Relaxed surfaces of V6PtGa (Pm-3)

Miller indices refer to the conventional cell with roughly a = 4.8 Å. A slab's termination, or an adsorbate's site, needn't be the most stable one. Unless it was free, the lattice is the bulk crystal's, which may come from another functional.

A (100) slab with COH3 added as an adsorbate (1 C, 4 Ga, 3 H, 1 O, 4 Pt and 24 V atoms), relaxed in RPBE with the first 16 atoms held:
37
Lattice="4.8321 4.8321 0 -4.8321 4.8321 0 0 0 23.0064" pbc="T T F"
V 0 2.416 6.195
V 0 7.248 6.195
Pt 0 0 7.13
Pt 0 4.832 7.13
V -2.416 3.568 7.308
V 2.416 3.568 7.308
V -2.416 6.096 7.308
V 2.416 6.096 7.308
V 0 2.416 8.426
V 0 7.248 8.426
Ga -2.416 2.416 9.644
Ga 2.416 2.416 9.644
V -3.634 4.832 9.644
V -1.198 4.832 9.644
V 1.198 4.832 9.644
V 3.634 4.832 9.644
V 0 2.413 10.924
V 0 7.25 10.924
Pt 0 4.831 12.012
Pt 0 0 12.061
V -2.416 3.634 12.067
V 2.416 3.634 12.066
V -2.416 6.031 12.067
V 2.416 6.031 12.067
V 0 2.404 13.309
V 0 7.254 13.307
V -1.269 4.831 14.268
V 1.27 4.831 14.267
Ga -2.416 2.416 14.535
Ga 2.416 2.416 14.535
V -3.652 4.833 14.463
V 3.652 4.833 14.463
O 0.001 9.638 16.027
C 0.002 9.385 17.431
H 0.004 8.297 17.61
H -3.933 4.997 17.886
H 3.937 4.995 17.887

A (100) slab with COH3 added as an adsorbate (1 C, 4 Ga, 3 H, 1 O, 4 Pt and 24 V atoms), relaxed in RPBE with the first 16 atoms held:
37
Lattice="4.8321 4.8321 0 -4.8321 4.8321 0 0 0 23.0064" pbc="T T F"
Ga -2.416 2.416 5.905
Ga 2.416 2.416 5.905
V -3.559 4.832 6.196
V -1.273 4.832 6.196
V 1.273 4.832 6.196
V 3.559 4.832 6.196
V 0 2.416 7.127
V 0 7.248 7.127
Pt 0 0 8.446
V -2.416 3.634 8.446
V 2.416 3.634 8.446
Pt 0 4.832 8.446
V -2.416 6.03 8.446
V 2.416 6.03 8.446
V 0 2.416 9.644
V 0 7.248 9.644
Ga -2.408 7.248 10.829
Ga 2.408 7.248 10.829
V -3.625 4.837 10.889
V -1.208 4.827 10.887
V 1.208 4.827 10.887
V 3.625 4.837 10.889
V 0 2.414 11.997
V 0 7.246 12.108
V -2.392 3.567 13.191
V 2.391 3.566 13.191
V -2.442 6.101 13.193
V 2.442 6.1 13.193
Pt 0 0.017 13.388
Pt 0 4.809 13.385
V 0 7.246 14.312
V -0.001 2.409 14.51
O -0.002 2.341 16.274
C -0.013 2.001 17.639
H -0.529 1.038 17.791
H 1.021 1.915 18.016
H -0.536 2.783 18.216

A (100) slab (4 Ga, 4 Pt and 24 V atoms), relaxed in RPBE with the first 16 atoms held:
32
Lattice="4.8321 4.8321 0 -4.8321 4.8321 0 0 0 23.0064" pbc="T T F"
V 0 2.416 6.195
V 0 7.248 6.195
Pt 0 0 7.13
Pt 0 4.832 7.13
V -2.416 3.568 7.308
V 2.416 3.568 7.308
V -2.416 6.096 7.308
V 2.416 6.096 7.308
V 0 2.416 8.426
V 0 7.248 8.426
Ga -2.416 2.416 9.644
Ga 2.416 2.416 9.644
V -3.634 4.832 9.644
V -1.198 4.832 9.644
V 1.198 4.832 9.644
V 3.634 4.832 9.644
V 0 2.416 10.939
V 0 7.249 10.939
Pt 0 0.001 12.037
Pt 0 4.833 12.037
V -2.416 3.622 12.052
V 2.416 3.622 12.052
V -2.416 6.043 12.053
V 2.416 6.043 12.053
V 0 2.416 13.401
V 0 7.248 13.401
V -3.558 4.832 14.299
V -1.27 4.832 14.301
V 1.27 4.832 14.3
V 3.559 4.832 14.299
Ga -2.416 2.416 14.611
Ga 2.416 2.416 14.611
